Cubic Mg6PbO8 from first principles

This crystal was modelled from Mg6SnO8 (Fm-3m; itself a constructed crystal) by replacing Sn by Pb.

Method
The geometry is from r2SCAN (our DFT code, 500 eV cutoff) under symmetry constraints. Single-point runs followed with the hybrid HSE06 (VASP). Values from PBEsol (our DFT code) and the machine-learned potential MACE-MPA-0 follow a separate relaxation.

Computing times, on virtual CPUs of a shared AMD EPYC server
Method | k-points | One run
r2SCAN (our DFT code) | 5×5×5 | 18 s on 1 CPU
PBEsol (our DFT code) | 5×5×5 | 15 s on 1 CPU
r2SCAN+rVV10 (our DFT code) | 5×5×5 | 14 s on 2 CPUs
TASK (GPAW) | 5×5×5 | not given
DD-RSH-CAM (VASP) | 3×3×3 | not given
HSE06 (VASP) | 3×3×3 | not given
HSE06+BSE (VASP) | 5×5×5 | not given
MACE-MPA-0 | n/a | under 1 s on 1 CPU
One run is the wall time to compute the 15-atom cell from scratch, at fixed geometry with those k-points, plus any analysis of its bands, orbitals and charges, which differs between methods. One run of DD-RSH-CAM (VASP) leaves out the run for its permittivity. The time of a method with +BSE in its name includes its semilocal bands and screening, but not the run whose gap it borrows.

Spin-orbit coupling is left out of the properties listed below, though the crystal holds Pb.

Structure
Cubic, Fm-3m (No. 225), with a = 8.615 Å
O 8c (1/4, 1/4, 1/4), 24e (0, 0, 0.247)
Mg 24d (0, 1/4, 1/4)
Pb 4a (0, 0, 0)

Mg has 6 O at 2.15 Å; Pb has 6 O at 2.13 Å.

Properties
Property | r2SCAN | HSE06 | PBEsol | MACE-MPA-0
Band gap (eV) | 2.92 | 3.82 | 2.31 | n/a
Formation energy (eV/atom) | −2.459 | n/a | −2.293 | −2.374
Volume per atom (Å³) | 10.66 | n/a | 10.71 | 11.05
Mean static permittivity | 11.1 | n/a | 11.8 | n/a
Bulk modulus (GPa) | n/a | n/a | 124 | 120
Harmonic-mean electron mass (m_e) | 0.372 | n/a | 0.335 | n/a
Long-wavelength refractive index | 1.83 | n/a | 1.91 | n/a
Shear modulus (GPa) | n/a | n/a | 84 | 76
Debye temperature from elasticity (K) | n/a | n/a | 616 | 587
Highest TO phonon at Γ (cm⁻¹) | 601 | n/a | 575 | 565

In r2SCAN the gap is direct; the valence edge is mainly O p; the conduction edge is mainly O p, Pb s and O s. The hybrid DD-RSH-CAM in the program VASP disagrees on the band gap, giving 5.52 eV. TASK in the program GPAW disagrees on the harmonic-mean electron mass, giving 0.482 m_e. Excitons were added by the Bethe-Salpeter equation (HSE06+BSE, in VASP), on r2SCAN bands moved rigidly to the gap of HSE06. The equation's k-mesh and limited bands can put its refractive index 5% off, or 10% near the absorption edge. HSE06's gap is often 1 to 3 eV too narrow in a wide-gap crystal, and about 1 eV in a thin film, which puts the excitons too low by as much, and an index up to 15% too high. In HSE06+BSE, the mean refractive index at 589 nm is 1.92.

Stability
At 0 K, r2SCAN finds no imaginary vibration at the zone centre.